Relaxed point defects in MgHgTe2 (I-42d)

Each is one defect in a periodic cell, named by the atoms that it adds and removes. Nearby atoms may have rearranged, and its site needn't be the most stable one. Unless it was free, the lattice is the bulk crystal's, which may come from another functional.

One Te vacancy (Hg16Mg16Te31), relaxed in r2SCAN+rVV10:
63
Lattice="-12.9268 0 0 -12.9268 -12.9268 0 6.4634 6.4634 13.0291" pbc="T T T"
Hg -16.16 -9.719 0.038
Mg -19.346 -6.454 0.049
Hg -16.097 -3.208 0.049
Mg -12.912 -6.484 0.062
Hg -9.379 -3.192 0.108
Mg -12.87 -0.08 0.1
Mg -6.517 -0.109 0.14
Te -11.349 -4.778 1.577
Te -17.838 -11.318 1.651
Te -14.43 -8.174 1.689
Te -8.028 -8.006 1.744
Te -4.88 -4.802 1.682
Te -14.483 -1.591 1.743
Te -8.282 -1.372 1.853
Hg -10.979 0.847 2.454
Mg -6.57 -3.123 3.217
Mg -19.451 -9.778 3.339
Hg -16.157 -6.492 3.279
Hg -9.851 -6.349 3.312
Hg -3.296 0.034 3.344
Mg -12.899 -9.805 3.356
Mg -12.862 -3.23 3.351
Te -11.167 -1.547 4.724
Te -8.346 1.563 4.657
Te -17.775 -8.17 4.893
Te -11.294 -8.172 4.92
Te -14.53 -4.833 4.913
Te -8.082 -4.804 4.889
Te -4.91 -1.653 4.926
Te -1.572 1.575 4.974
Hg -6.678 0.107 6.35
Hg -19.437 -6.525 6.496
Mg -9.738 -3.178 6.458
Mg -3.244 -3.231 6.512
Hg -12.828 -0.256 6.506
Mg -9.61 3.162 6.514
Mg -3.212 3.206 6.544
Hg -12.958 -6.518 6.565
Te -17.737 -4.893 8.109
Te -11.218 -4.882 8.136
Te -8.145 -1.605 8.141
Te -11.259 1.56 8.121
Te -4.891 1.597 8.087
Te -14.584 -8.121 8.22
Te -8.128 -8.099 8.201
Te -1.684 -1.646 8.201
Hg -12.876 -3.275 9.743
Hg -6.512 -3.299 9.674
Mg -16.211 -6.485 9.794
Mg -9.693 0.005 9.809
Mg -3.306 0.031 9.75
Hg -6.411 3.245 9.825
Hg 0.092 3.174 9.787
Mg -9.665 -6.462 9.859
Te -14.496 -4.969 11.408
Te -11.303 -1.602 11.434
Te -4.895 -1.609 11.381
Te -1.597 1.523 11.396
Te -8.055 1.561 11.448
Te -7.985 -4.913 11.505
Te -4.777 4.853 11.51
Te 1.611 4.885 11.466
Hg -15.731 -2.867 12.707
